Relaxed structures from a DFT study of an O vacancy near the interface of HfO2 on Si(001)

They can include metastable forms and reference structures, such as a clean host or a free molecule. Learned potentials proposed many of the starting structures, and made any amorphous part.

A reaction's end (H5Hf39O89Si104, charge +1), relaxed in r2SCAN:
237
Lattice="10.8885 0 0 0 10.8885 0 -0.3885 -0.5417 31.6355" pbc="T T T"
O 1.327 9.358 0.146
O 1.202 4.16 0.244
Si 7.643 8.375 0.384
Si 0.157 10.485 0.408
Si 5.356 10.698 0.414
Si 2.399 3.071 0.543
Si 10.868 5.188 0.637
Si 7.439 3.179 0.722
Si 5.824 4.974 0.72
Si 2.385 8.222 0.677
Si 1.23 1.319 1.68
Si 9.322 9.48 1.692
Si 6.53 1.333 1.823
Si 9.304 4.024 1.911
Si 3.969 4.109 1.92
Si 6.692 6.795 1.891
Si 3.924 9.499 1.87
Si 1.132 6.75 1.956
Si 8.008 -0.015 3.102
Si 10.723 2.609 3.143
Si 2.553 0.021 3.169
Si 5.281 8.129 3.222
Si 10.626 8.155 3.195
Si 5.216 2.659 3.269
Si 2.581 5.449 3.262
Si 8.053 5.472 3.285
Si 9.35 1.309 4.533
Si 1.19 4.024 4.525
Si 1.156 9.528 4.51
Si 6.663 9.523 4.522
Si 3.875 1.323 4.621
Si 6.626 4.066 4.561
Si 3.907 6.811 4.613
Si 9.381 6.809 4.648
Si 5.292 -0.032 5.915
Si 10.698 -0.029 5.913
Si 2.527 2.706 5.947
Si 8.003 2.696 5.897
Si 5.267 5.422 5.94
Si 10.758 5.409 5.924
Si 2.518 8.178 5.911
Si 7.987 8.176 5.939
Si 1.161 1.341 7.278
Si 6.642 1.343 7.283
Si 3.902 4.068 7.31
Si 9.365 4.06 7.258
Si 1.203 6.787 7.301
Si 6.629 6.803 7.278
Si 3.907 9.511 7.265
Si 9.353 9.515 7.309
Si 2.548 -0.011 8.609
Si 10.711 2.713 8.637
Si 8.009 5.437 8.601
Si 5.254 8.146 8.633
Si 7.993 -0.01 8.669
Si 5.28 2.702 8.654
Si 2.558 5.438 8.684
Si 10.714 8.144 8.657
Si 3.884 1.336 9.994
Si 9.367 1.368 10.012
Si 1.174 4.06 10.023
Si 6.662 4.097 9.978
Si 3.936 6.798 10.039
Si 9.347 6.769 10.005
Si 1.214 9.519 9.988
Si 6.599 9.505 10.005
Si -0.126 0.014 11.341
Si 7.943 8.104 11.343
Si 5.226 -0.021 11.364
Si 2.542 2.693 11.376
Si 8.027 2.768 11.35
Si 5.307 5.417 11.377
Si 10.708 5.426 11.388
Si 2.569 8.179 11.371
Si 6.582 1.436 12.614
Si 9.35 9.506 12.572
Si 3.933 4.043 12.711
Si 1.229 6.786 12.699
Si 1.204 1.353 12.792
Si 9.368 4.086 12.805
Si 6.628 6.756 12.801
Si 3.89 9.523 12.799
Si 7.978 0.045 13.801
Si 10.691 8.168 13.941
Si 5.271 2.704 14.116
Si 2.62 5.421 14.061
Si 5.225 8.11 14.143
Si 2.566 0.028 14.209
Si -0.097 2.765 14.175
Si 7.985 5.397 14.212
Si 6.684 9.612 15.183
Si 9.253 1.34 15.256
Si 9.482 6.785 15.404
Si 1.136 9.449 15.393
Si 3.971 1.378 15.618
Si 1.36 4.104 15.557
Si 6.546 4.056 15.596
Si 3.894 6.725 15.582
Si 8.145 8.362 16.442
Si 10.366 -0.239 16.516
Si 1.995 7.658 16.63
Si 7.698 2.331 16.713
Si 0.362 5.897 16.706
Si 5.566 0.026 16.779
Si 3.13 3.2 16.949
Si 4.962 5.144 17.06
O 9.22 9.531 17.191
O 6.651 1.172 17.348
O 7.07 7.658 17.402
H 8.403 2.881 17.907
O 10.656 0.498 17.974
H 2.199 8.097 18.029
O 5.052 9.911 18.018
O 0.023 5.47 18.238
O 2.64 2.545 18.442
O 5.542 5.825 18.47
H 6.374 2.637 18.986
Hf 5.938 7.994 19.006
Hf 9.272 10.269 19.237
Hf 1.072 1.477 19.402
O 7.668 9.116 19.442
O 5.923 3.3 19.525
O 1.722 10.378 19.503
O 3.855 7.878 19.592
Hf 3.686 9.989 19.722
O 8.11 0.926 19.845
O 10.63 2.885 19.783
O 8.607 6.215 19.829
Hf 10.129 4.895 19.943
O 4.572 1.001 20.027
Hf 3.948 3.104 20.299
O 10.118 8.783 20.255
Hf 6.855 5.063 20.422
O 2.503 4.514 20.524
O 8.474 3.793 20.566
O 10.526 0.434 20.721
O 6.538 7.127 20.711
O 5.416 9.51 20.721
Hf 6.399 0.439 20.883
O 2.159 1.947 21.055
O 4.849 4.965 21.052
Hf 3.299 6.56 21.121
Hf 8.418 7.89 21.156
Hf 9.19 2.037 21.334
O 0.357 5.302 21.525
Hf 0.852 9.612 21.46
O 1.526 7.661 21.57
O 2.936 10.069 21.636
O 7.584 9.906 21.91
O 7.25 1.88 22.093
O 4.175 2.781 22.29
Hf 1.616 3.809 22.305
O 9.144 6.368 22.393
O 4.408 7.525 22.367
O 6.927 4.973 22.46
O -0.261 2.827 22.552
O 5.263 0.313 22.718
Hf 3.226 0.83 22.786
O 10.148 8.746 22.791
O 3.039 5.362 22.933
Hf 5.639 8.971 22.864
Hf 0.165 6.783 23.001
O 1.057 -0.255 23.246
Hf 5.064 4.504 23.241
O 7.423 7.963 23.242
O 9.185 0.759 23.37
O 2.024 2.245 23.649
Hf 8.609 9.745 23.769
O 0.858 5.032 24.041
Hf 7.863 6.005 24.02
Hf 0.191 1.458 24.079
Hf 6.786 1.464 24.065
O 1.647 7.712 24.344
O 6.147 3.271 24.37
O 3.286 -0.269 24.522
O 5.757 5.992 24.517
O 6.707 10.324 24.525
O 9.944 6.661 24.828
O 4.933 8.572 24.788
Hf 2.636 5.959 24.95
O 3.714 4.206 25.103
O 8.568 4.429 25.198
Hf 1.66 9.546 25.312
O 5.104 1.367 25.54
O 0.266 2.843 25.528
O 8.01 1.498 25.738
O 8.943 9.611 25.714
O 0.707 0.377 25.781
Hf 10.528 4.783 25.767
O 7.665 7.063 25.831
Hf 4.797 10.292 25.92
Hf 5.688 7.234 26.138
Hf 4.353 2.964 26.477
O 1.423 5.637 26.533
O 3.667 6.808 26.486
Hf 9.43 7.748 26.595
Hf 7.782 3.275 26.803
O 0.379 8.662 26.757
O 3.07 9.476 26.802
O 5.924 4.175 26.892
O 6.23 9.18 27.054
Hf 8.018 -0.144 27.303
O 9.763 3.359 27.331
Hf 0.468 1.809 27.363
O 2.486 2.687 27.369
O 9.895 5.964 27.498
O 4.499 0.337 27.924
O 9.817 0.482 27.873
O 7.082 1.683 27.979
Hf 2.334 6.66 28.125
O 6.136 6.717 28.123
O 8.903 8.884 28.218
O 1.434 0.209 28.541
O 7.827 4.3 28.721
O 3.666 5.271 28.68
Hf -0.065 9.714 28.723
O 4.737 2.939 28.772
Hf 3.136 9.925 28.834
Hf 5.86 4.869 28.887
Hf 10.059 4.598 29.018
O 1.655 8.463 29.019
O 0.502 2.961 29.094
O 6.947 -0.448 29.181
Hf 2.471 3.621 29.185
O 1.183 5.361 29.168
O 4.388 8.427 29.224
Hf 6.376 8.472 29.2
Hf 5.653 1.16 29.285
O 7.504 7.348 30.492
O 10.204 10.255 30.524
O 4.422 -0.056 30.619
O 2.771 2.41 30.74
O 5.367 4.867 30.795
H 7.241 2.303 30.867
O 9.762 5.111 30.902
H 2.649 7.004 31.154
O 6.087 9.008 31.551

A reaction's end (H5Hf39O89Si104, charge +1), relaxed in r2SCAN:
237
Lattice="10.8885 0 0 0 10.8885 0 -0.3885 -0.5417 31.6355" pbc="T T T"
O 1.305 9.315 0.15
O 1.188 4.118 0.25
Si 7.619 8.343 0.37
Si 0.151 10.459 0.406
Si 5.331 10.665 0.421
Si 2.409 3.051 0.525
Si 7.427 3.148 0.72
Si 5.814 4.947 0.716
Si 10.873 5.162 0.652
Si 2.37 8.189 0.685
Si 1.234 1.29 1.67
Si 9.305 9.448 1.678
Si 6.516 1.3 1.82
Si 9.294 3.994 1.906
Si 3.962 4.081 1.924
Si 6.683 6.763 1.891
Si 3.906 9.465 1.881
Si 1.13 6.715 1.976
Si 10.714 2.573 3.135
Si 7.991 10.834 3.099
Si 2.535 -0.014 3.176
Si 5.267 8.09 3.227
Si 10.606 8.12 3.195
Si 5.201 2.621 3.27
Si 2.574 5.409 3.277
Si 8.039 5.434 3.286
Si 9.338 1.27 4.529
Si 1.174 3.983 4.532
Si 1.136 9.49 4.515
Si 6.648 9.483 4.527
Si 3.86 1.284 4.627
Si 6.612 4.025 4.563
Si 3.897 6.771 4.625
Si 9.365 6.769 4.652
Si 5.273 -0.075 5.921
Si 10.677 -0.072 5.918
Si 7.987 2.652 5.9
Si 5.253 5.375 5.948
Si 10.739 5.365 5.932
Si 2.499 8.135 5.918
Si 7.968 8.132 5.946
Si 2.508 2.661 5.955
Si 1.141 1.295 7.286
Si 6.625 1.297 7.29
Si 3.883 4.02 7.318
Si 9.345 4.013 7.268
Si 1.185 6.741 7.31
Si 6.611 6.754 7.288
Si 3.888 9.466 7.274
Si 9.333 9.47 7.317
Si 2.524 -0.06 8.62
Si 10.688 2.661 8.648
Si 7.989 5.388 8.616
Si 5.229 8.092 8.641
Si 7.97 -0.06 8.68
Si 5.258 2.65 8.664
Si 2.537 5.387 8.693
Si 10.691 8.096 8.668
Si 3.861 1.282 10.006
Si 9.344 1.313 10.027
Si 1.15 4.009 10.033
Si 6.636 4.047 9.99
Si 9.328 6.72 10.023
Si 6.579 9.445 10.013
Si 1.19 9.47 10.001
Si 3.909 6.748 10.053
Si 5.196 -0.095 11.367
Si 10.733 -0.048 11.362
Si 2.513 2.64 11.387
Si 8.001 2.715 11.36
Si 5.283 5.37 11.392
Si 10.69 5.375 11.406
Si 2.534 8.121 11.389
Si 7.922 8.052 11.365
Si 6.558 1.357 12.6
Si 9.331 9.441 12.613
Si 3.895 4.001 12.717
Si 1.194 6.739 12.737
Si 1.175 1.296 12.806
Si 9.345 4.036 12.816
Si 6.606 6.704 12.824
Si 3.863 9.45 12.816
Si 7.955 -0.007 13.82
Si 10.648 8.093 14.013
Si 5.238 2.629 14.07
Si 2.597 5.383 14.094
Si 2.523 -0.053 14.214
Si -0.133 2.708 14.187
Si 7.972 5.347 14.234
Si 5.194 8.04 14.178
Si 6.657 9.556 15.195
Si 9.216 1.297 15.282
Si 1.105 9.385 15.449
Si 6.524 3.955 15.532
Si 9.436 6.717 15.513
Si 3.927 1.327 15.571
Si 1.304 4.07 15.564
Si 3.89 6.643 15.651
Si 8.08 8.318 16.514
Si 10.319 10.604 16.546
Si 5.539 0.037 16.732
Si 7.669 2.305 16.75
Si 1.983 7.591 16.687
Si 0.345 5.833 16.821
Si 3.089 3.143 16.878
Si 4.949 4.922 17.026
O 9.17 9.502 17.238
O 6.634 1.128 17.342
O 6.938 7.639 17.446
H 8.361 2.89 17.928
O 10.599 0.505 17.985
O 4.985 9.995 17.996
H 2.174 8.034 18.087
O 2.57 2.595 18.402
O 0.118 5.419 18.393
O 5.605 5.275 18.495
Hf 5.964 8.228 19.071
H 1.933 4.987 19.326
Hf 9.265 10.324 19.295
Hf 1.022 1.554 19.386
O 7.733 9.092 19.44
O 1.686 10.458 19.496
O 3.914 8.012 19.584
Hf 3.647 10.108 19.696
O 10.541 2.918 19.771
O 8.548 6.19 19.768
O 8.103 0.956 19.914
O 2.743 4.968 19.86
O 4.281 1.13 20.051
O 5.935 2.98 20.129
Hf 10.076 4.935 20.105
Hf 3.929 3.227 20.208
Hf 6.775 4.982 20.349
O 10.12 8.812 20.285
O 6.494 7.138 20.64
O 5.49 9.811 20.633
O 8.465 3.816 20.667
O 10.54 0.472 20.753
Hf 6.262 0.954 20.81
O 2.023 2.234 21.013
O 4.789 5.085 21.1
Hf 3.381 6.748 21.127
Hf 8.395 7.855 21.11
Hf 9.231 2.061 21.387
O 0.615 5.218 21.498
O 1.543 7.713 21.531
Hf 0.832 9.649 21.473
O 2.909 10.132 21.627
O 7.623 9.918 21.904
O 7.35 1.964 22.225
O 3.88 3.011 22.279
O 9.284 6.288 22.253
O 4.485 7.744 22.334
Hf 1.717 3.772 22.536
O 6.921 5.003 22.453
O -0.22 2.854 22.631
O 5.246 0.543 22.675
Hf 3.208 0.865 22.783
O 10.225 8.723 22.82
Hf 5.755 9.182 22.78
O 3.016 5.515 22.896
Hf 0.261 6.767 22.956
Hf 5.044 4.607 23.213
O 7.488 7.926 23.162
O 1.064 -0.23 23.279
O 9.242 0.74 23.379
Hf 8.662 9.734 23.706
O 2.025 2.19 23.78
Hf 7.904 6.007 23.97
Hf 6.817 1.5 24.131
O 0.9 5.04 24.096
Hf 0.15 1.455 24.15
O 1.668 7.756 24.318
O 5.917 3.23 24.351
O 6.724 10.358 24.411
O 3.345 -0.246 24.484
O 5.799 6.002 24.513
O 9.966 6.659 24.773
O 5.026 8.609 24.763
Hf 2.656 6.052 24.982
O 3.662 4.282 25.054
O 8.569 4.433 25.222
Hf 1.675 9.591 25.282
O 5.188 1.33 25.647
O 0.257 2.879 25.558
O 8.906 9.65 25.695
O 0.754 0.414 25.821
O 8.049 1.543 25.767
Hf 10.539 4.831 25.79
O 7.715 7.091 25.775
Hf 4.797 10.274 25.939
Hf 5.75 7.271 26.099
Hf 4.428 3.031 26.371
O 3.724 6.871 26.485
O 1.451 5.735 26.559
Hf 9.459 7.797 26.555
O 0.388 8.724 26.703
O 3.062 9.519 26.792
Hf 7.854 3.299 26.898
O 5.991 4.191 26.881
O 6.262 9.202 27.056
Hf 8.051 -0.136 27.332
O 2.562 2.716 27.328
Hf 0.526 1.852 27.388
O 9.83 3.424 27.386
O 9.921 6.021 27.502
O 9.852 0.527 27.875
O 4.534 0.296 27.971
O 7.138 1.688 28.032
O 6.184 6.733 28.097
Hf 2.438 6.726 28.155
O 8.951 8.917 28.194
O 1.466 0.246 28.564
O 3.747 5.29 28.647
Hf -0.044 9.744 28.712
O 4.786 2.944 28.754
O 7.859 4.323 28.758
Hf 5.902 4.891 28.893
Hf 3.139 9.958 28.858
Hf 10.184 4.672 29.039
O 1.642 8.495 29.009
O 0.6 3.011 29.096
O 6.957 -0.467 29.203
Hf 2.581 3.634 29.154
O 1.277 5.407 29.183
O 4.318 8.348 29.154
Hf 6.324 8.468 29.196
Hf 5.68 1.162 29.299
O 7.464 7.328 30.468
O 10.219 10.251 30.519
O 4.401 -0.107 30.612
O 2.812 2.426 30.732
O 5.355 4.851 30.791
H 7.235 2.27 30.866
O 9.803 5.135 30.914
H 2.637 6.974 31.161
O 6.045 8.965 31.541

A reaction's end (H5Hf39O89Si104, charge +1), relaxed in r2SCAN:
237
Lattice="10.8885 0 0 0 10.8885 0 -0.3885 -0.5417 31.6355" pbc="T T T"
O 1.32 9.335 0.149
O 1.202 4.14 0.248
Si 7.638 8.361 0.371
Si 0.158 10.471 0.41
Si 5.354 10.691 0.416
Si 2.407 3.056 0.531
Si 10.875 5.172 0.646
Si 7.444 3.162 0.719
Si 5.828 4.957 0.719
Si 2.385 8.204 0.672
Si 1.241 1.299 1.675
Si 9.323 9.457 1.684
Si 6.538 1.315 1.821
Si 9.309 4.001 1.91
Si 3.975 4.085 1.917
Si 6.7 6.776 1.887
Si 3.927 9.478 1.865
Si 1.144 6.728 1.959
Si 8.011 -0.041 3.097
Si 10.729 2.583 3.138
Si 2.557 -0.004 3.166
Si 5.284 8.104 3.216
Si 10.628 8.13 3.189
Si 5.221 2.634 3.266
Si 2.589 5.422 3.261
Si 8.058 5.448 3.281
Si 9.357 1.278 4.527
Si 1.196 3.994 4.521
Si 1.16 9.5 4.505
Si 6.669 9.493 4.516
Si 3.883 1.293 4.616
Si 6.633 4.038 4.556
Si 3.916 6.781 4.611
Si 9.389 6.779 4.643
Si 5.296 -0.066 5.908
Si 10.703 -0.063 5.909
Si 2.533 2.672 5.94
Si 8.009 2.664 5.891
Si 5.274 5.389 5.936
Si 10.764 5.376 5.918
Si 2.522 8.145 5.905
Si 7.992 8.143 5.931
Si 1.17 1.304 7.271
Si 6.648 1.305 7.276
Si 3.909 4.03 7.303
Si 9.373 4.024 7.252
Si 1.21 6.75 7.294
Si 6.638 6.765 7.272
Si 3.915 9.474 7.258
Si 9.358 9.477 7.303
Si 2.554 -0.052 8.603
Si 5.285 2.66 8.646
Si 10.72 2.674 8.627
Si 8.017 5.398 8.597
Si 5.26 8.105 8.623
Si 7.997 -0.052 8.661
Si 2.564 5.397 8.675
Si 10.718 8.103 8.65
Si 3.892 1.292 9.989
Si 9.378 1.324 9.996
Si 1.183 4.018 10.016
Si 6.67 4.052 9.967
Si 9.357 6.726 10.004
Si 3.944 6.754 10.026
Si 1.22 9.475 9.979
Si 6.608 9.457 9.998
Si -0.123 -0.034 11.329
Si 8.041 2.72 11.332
Si 7.952 8.059 11.343
Si 5.232 -0.074 11.354
Si 2.545 2.646 11.37
Si 5.314 5.371 11.363
Si 10.719 5.379 11.386
Si 2.573 8.128 11.358
Si 6.608 1.373 12.587
Si 9.362 9.462 12.574
Si 3.941 3.998 12.696
Si 1.236 6.742 12.699
Si 1.203 1.301 12.781
Si 9.378 4.031 12.796
Si 6.637 6.698 12.793
Si 3.895 9.463 12.786
Si 7.995 0 13.808
Si 10.698 8.122 13.946
Si 5.303 2.651 14.066
Si 2.633 5.375 14.058
Si 5.231 8.049 14.128
Si 2.555 -0.04 14.186
Si -0.11 2.694 14.173
Si 7.999 5.338 14.204
Si 6.691 9.547 15.162
Si 9.241 1.292 15.294
Si 9.485 6.734 15.402
Si 1.133 9.402 15.413
Si 3.998 1.312 15.534
Si 1.334 4.062 15.535
Si 6.57 3.973 15.572
Si 3.912 6.673 15.586
Si 8.126 8.291 16.451
Si 10.343 10.584 16.547
Si 2.011 7.605 16.633
Si 5.565 -0.042 16.744
Si 0.364 5.86 16.715
Si 7.677 2.268 16.774
Si 3.194 3.188 16.767
Si 5.001 5.054 17.018
O 9.197 9.462 17.209
O 6.654 1.067 17.343
O 7.017 7.548 17.357
O 10.617 0.433 18.006
H 8.369 2.834 17.96
H 2.211 8.034 18.035
O 5.006 9.847 17.951
O 0.012 5.462 18.245
O 2.75 2.406 18.337
O 5.553 5.577 18.49
H 3.464 1.726 18.569
Hf 5.952 7.988 18.984
Hf 9.221 10.231 19.277
O 7.684 9.008 19.381
Hf 0.982 1.413 19.488
O 1.689 10.33 19.52
O 3.9 7.871 19.579
O 10.629 2.895 19.726
Hf 3.674 9.955 19.708
O 4.339 1.061 19.791
O 8.565 6.155 19.846
O 8.106 0.906 19.883
Hf 10.123 4.899 19.969
O 5.978 3 20.063
O 10.081 8.79 20.34
Hf 3.978 3.21 20.401
Hf 6.83 4.939 20.447
O 2.508 4.597 20.522
O 8.524 3.78 20.647
O 5.476 9.729 20.623
O 10.534 0.442 20.748
O 6.487 7.097 20.672
Hf 6.259 0.86 20.756
O 2.129 2.008 21.051
O 4.838 5.054 21.133
Hf 3.342 6.631 21.168
Hf 8.327 7.866 21.152
Hf 9.194 2.025 21.389
O 0.349 5.324 21.55
Hf 0.864 9.609 21.494
O 1.536 7.684 21.587
O 2.956 10.094 21.628
O 7.602 9.939 21.876
O 7.302 1.932 22.174
Hf 1.631 3.865 22.328
O 4.437 7.69 22.339
O 4.079 2.87 22.354
O 9.152 6.426 22.409
O -0.236 2.859 22.544
O 6.937 4.974 22.498
O 5.219 0.478 22.621
Hf 3.164 0.863 22.807
Hf 5.677 9.161 22.787
O 10.237 8.808 22.901
O 3.044 5.457 22.966
Hf 0.168 6.818 23.019
O 1.108 -0.16 23.225
O 7.405 7.998 23.21
Hf 5.055 4.571 23.292
O 9.236 0.785 23.366
O 2.014 2.306 23.686
Hf 8.618 9.782 23.717
Hf 7.863 6.052 24.022
Hf 0.192 1.515 24.103
Hf 6.773 1.517 24.098
O 0.862 5.074 24.066
O 6.078 3.306 24.432
O 1.654 7.76 24.361
O 6.67 10.383 24.433
O 3.295 -0.236 24.518
O 5.753 6.043 24.524
O 9.942 6.696 24.843
O 4.96 8.63 24.774
Hf 2.627 6.019 24.983
O 3.699 4.27 25.127
O 8.56 4.468 25.216
Hf 1.653 9.588 25.319
O 0.256 2.896 25.55
O 5.103 1.381 25.569
O 8.008 1.539 25.744
O 8.871 9.653 25.702
O 0.712 0.424 25.786
Hf 10.522 4.838 25.789
O 7.66 7.105 25.827
Hf 4.781 10.314 25.928
Hf 5.685 7.3 26.121
Hf 4.375 3.012 26.468
O 3.672 6.866 26.506
O 1.417 5.697 26.566
Hf 9.412 7.806 26.588
O 0.354 8.734 26.747
Hf 7.79 3.318 26.83
O 3.053 9.522 26.808
O 5.938 4.222 26.909
O 6.233 9.236 27.057
Hf 8.016 -0.109 27.316
Hf 0.475 1.856 27.376
O 2.5 2.727 27.366
O 9.769 3.41 27.355
O 9.887 6.024 27.515
O 4.494 0.36 27.949
O 9.819 0.529 27.876
O 7.077 1.718 27.989
O 6.14 6.764 28.117
Hf 2.357 6.706 28.156
O 8.898 8.934 28.22
O 1.434 0.252 28.55
O 7.832 4.341 28.738
O 3.684 5.309 28.694
Hf -0.067 9.755 28.717
O 4.741 2.974 28.767
Hf 5.871 4.92 28.893
Hf 3.129 9.968 28.851
Hf 10.079 4.652 29.029
O 1.642 8.504 29.02
O 0.52 3.006 29.098
O 6.939 -0.416 29.199
Hf 2.495 3.652 29.183
O 1.2 5.402 29.19
O 4.364 8.438 29.209
Hf 6.358 8.504 29.202
Hf 5.649 1.194 29.295
O 7.488 7.347 30.474
O 10.209 10.263 30.531
O 4.414 -0.053 30.628
O 2.782 2.415 30.728
O 5.363 4.865 30.801
H 7.25 2.288 30.865
O 9.768 5.121 30.922
H 2.646 6.99 31.145
O 6.079 8.999 31.545

A reaction's end (H5Hf39O89Si104, charge +1), relaxed in r2SCAN:
237
Lattice="10.8885 0 0 0 10.8885 0 -0.3885 -0.5417 31.6355" pbc="T T T"
O 1.34 9.361 0.155
O 1.208 4.157 0.259
Si 7.645 8.38 0.381
Si 0.166 10.486 0.406
Si 5.36 10.703 0.427
Si 2.417 3.078 0.536
Si -0.006 5.192 0.649
Si 7.453 3.181 0.724
Si 5.835 4.975 0.72
Si 2.397 8.224 0.683
Si 1.245 1.321 1.673
Si 9.331 9.481 1.691
Si 6.542 1.339 1.83
Si 9.314 4.027 1.914
Si 3.983 4.111 1.924
Si 6.704 6.796 1.891
Si 3.933 9.5 1.879
Si 1.149 6.752 1.966
Si 8.021 -0.012 3.104
Si 10.737 2.61 3.139
Si 2.561 0.024 3.17
Si 5.294 8.13 3.224
Si 10.637 8.159 3.197
Si 5.229 2.664 3.276
Si 2.598 5.451 3.269
Si 8.065 5.475 3.285
Si 9.365 1.312 4.534
Si 1.201 4.024 4.524
Si 1.167 9.532 4.514
Si 6.675 9.524 4.522
Si 3.885 1.323 4.621
Si 6.642 4.072 4.565
Si 3.925 6.815 4.619
Si 9.393 6.81 4.648
Si 5.302 -0.031 5.913
Si 10.712 -0.025 5.917
Si 2.536 2.704 5.945
Si 8.019 2.7 5.899
Si 5.287 5.43 5.945
Si 10.771 5.409 5.922
Si 2.533 8.182 5.914
Si 7.999 8.176 5.938
Si 1.174 1.343 7.286
Si 6.652 1.344 7.278
Si 3.916 4.069 7.296
Si 9.382 4.064 7.264
Si 1.217 6.786 7.297
Si 6.648 6.81 7.292
Si 3.922 9.515 7.271
Si 9.363 9.514 7.303
Si 2.564 -0.008 8.618
Si 5.288 2.707 8.643
Si 10.726 2.717 8.646
Si 8.031 5.441 8.614
Si 10.725 8.144 8.648
Si 5.27 8.157 8.644
Si 8.004 -0.011 8.66
Si 2.578 5.434 8.67
Si 3.899 1.352 9.997
Si 9.37 1.363 10.004
Si 1.207 4.062 10.023
Si 6.668 4.095 9.97
Si 3.948 6.791 10.029
Si 9.377 6.774 10.017
Si 1.22 9.514 9.98
Si 6.616 9.523 10.018
Si -0.121 0.01 11.329
Si 8.021 2.756 11.338
Si 7.965 8.115 11.346
Si 5.246 0.017 11.374
Si 2.56 2.697 11.397
Si -0.125 5.434 11.391
Si 5.32 5.417 11.372
Si 2.573 8.162 11.353
Si 9.366 9.518 12.586
Si 6.59 1.467 12.67
Si 3.956 4.057 12.731
Si 9.4 4.065 12.74
Si 1.275 6.785 12.743
Si 3.887 9.53 12.741
Si 1.199 1.34 12.785
Si 6.643 6.759 12.786
Si 7.998 0.057 13.83
Si 10.711 8.176 13.953
Si 2.687 5.424 14.129
Si 8.056 5.386 14.136
Si 5.22 8.142 14.083
Si 2.548 -0.024 14.17
Si -0.134 2.738 14.151
Si 5.28 2.765 14.189
Si 6.665 9.618 15.17
Si 9.24 1.34 15.317
Si 9.501 6.766 15.388
Si 1.137 9.43 15.435
Si 1.291 4.094 15.502
Si 3.948 1.302 15.552
Si 6.697 4.12 15.623
Si 3.982 6.804 15.623
Si 8.089 8.299 16.388
Si 10.313 10.586 16.549
Si 0.358 5.874 16.735
Si 2.015 7.635 16.673
Si 5.535 0.011 16.766
Si 7.692 2.325 16.818
Si 2.863 2.936 16.848
Si 5.849 5.955 16.965
H 3.928 3.963 17.143
O 6.861 7.385 17.171
O 9.152 9.446 17.169
O 6.606 1.16 17.321
O 10.561 0.4 18.023
H 8.39 2.829 18.025
O 5 9.894 17.967
H 2.182 8.077 18.075
O -0.028 5.434 18.242
O 2.416 2.415 18.356
O 5.725 5.812 18.598
Hf 5.933 8.019 19.162
O 7.718 8.901 19.262
Hf 9.206 10.225 19.295
Hf 0.998 1.418 19.453
O 1.661 10.314 19.51
O 3.886 7.894 19.616
Hf 3.643 10.006 19.7
O 10.559 2.838 19.772
O 8.528 6.129 19.84
O 8.056 0.878 19.869
O 4.313 1.043 19.951
O 5.946 3.006 20.032
Hf 10.087 4.852 19.976
Hf 3.916 3.142 20.291
O 10.105 8.736 20.272
O 2.474 4.552 20.511
Hf 6.815 4.935 20.487
O 5.499 9.697 20.592
O 8.487 3.756 20.671
O 10.477 0.375 20.762
Hf 6.227 0.888 20.773
O 6.507 7.164 20.833
O 2.068 1.961 21.079
O 4.806 5.051 21.088
Hf 3.303 6.601 21.169
Hf 8.418 7.842 21.193
Hf 9.198 1.986 21.39
O 0.33 5.269 21.545
Hf 0.837 9.576 21.471
O 1.501 7.638 21.577
O 2.925 10.054 21.62
O 7.679 9.83 21.816
O 7.29 1.913 22.185
O 4.046 2.848 22.283
Hf 1.629 3.805 22.313
O 9.131 6.333 22.41
O 4.387 7.667 22.354
O 6.899 4.919 22.521
O 5.225 0.415 22.627
O -0.245 2.819 22.561
Hf 3.177 0.828 22.77
O 10.176 8.716 22.817
Hf 5.715 9.072 22.752
O 3.019 5.426 22.951
Hf 0.158 6.757 23.011
O 1.061 -0.25 23.252
Hf 5.007 4.528 23.261
O 7.438 7.96 23.275
O 9.22 0.762 23.375
O 2.022 2.246 23.687
Hf 8.624 9.751 23.721
Hf 7.842 6.001 24.038
Hf 0.194 1.471 24.103
Hf 6.785 1.48 24.113
O 0.854 5.03 24.067
O 1.625 7.725 24.348
O 5.969 3.236 24.427
O 6.711 10.345 24.377
O 3.285 -0.265 24.507
O 5.732 5.999 24.521
O 9.928 6.654 24.84
O 4.988 8.603 24.756
Hf 2.613 5.995 24.973
O 3.667 4.245 25.106
O 8.55 4.412 25.221
Hf 1.644 9.562 25.297
O 0.251 2.856 25.548
O 5.138 1.31 25.598
O 8.882 9.611 25.702
O 0.715 0.391 25.797
O 8.005 1.508 25.76
Hf 10.517 4.799 25.784
O 7.656 7.032 25.86
Hf 4.759 10.263 25.923
Hf 5.684 7.262 26.112
Hf 4.402 2.988 26.414
O 3.665 6.847 26.491
O 1.413 5.666 26.561
Hf 9.412 7.767 26.589
O 0.355 8.694 26.747
O 3.043 9.492 26.807
Hf 7.808 3.286 26.868
O 5.952 4.19 26.898
O 6.235 9.205 27.047
Hf 8.017 -0.139 27.32
O 2.522 2.692 27.343
Hf 0.491 1.825 27.374
O 9.786 3.383 27.368
O 9.896 5.989 27.519
O 9.824 0.499 27.872
O 4.493 0.32 27.956
O 7.094 1.692 28.011
Hf 2.352 6.683 28.141
O 6.13 6.738 28.119
O 8.899 8.903 28.221
O 1.436 0.224 28.557
O 7.834 4.318 28.749
O 3.691 5.292 28.676
Hf -0.067 9.726 28.712
O 4.746 2.951 28.76
Hf 5.867 4.893 28.888
Hf 3.126 9.939 28.852
Hf 10.109 4.629 29.035
O 1.642 8.473 29.02
O 0.547 2.979 29.096
O 6.939 -0.444 29.195
Hf 2.523 3.624 29.158
O 1.215 5.376 29.188
O 4.369 8.423 29.226
Hf 6.361 8.479 29.196
Hf 5.642 1.166 29.29
O 7.495 7.355 30.488
O 10.209 10.253 30.526
O 4.416 -0.053 30.639
O 2.797 2.429 30.738
O 5.364 4.869 30.798
H 7.264 2.302 30.875
O 9.781 5.132 30.918
H 2.662 7.005 31.162
O 6.086 9.012 31.564
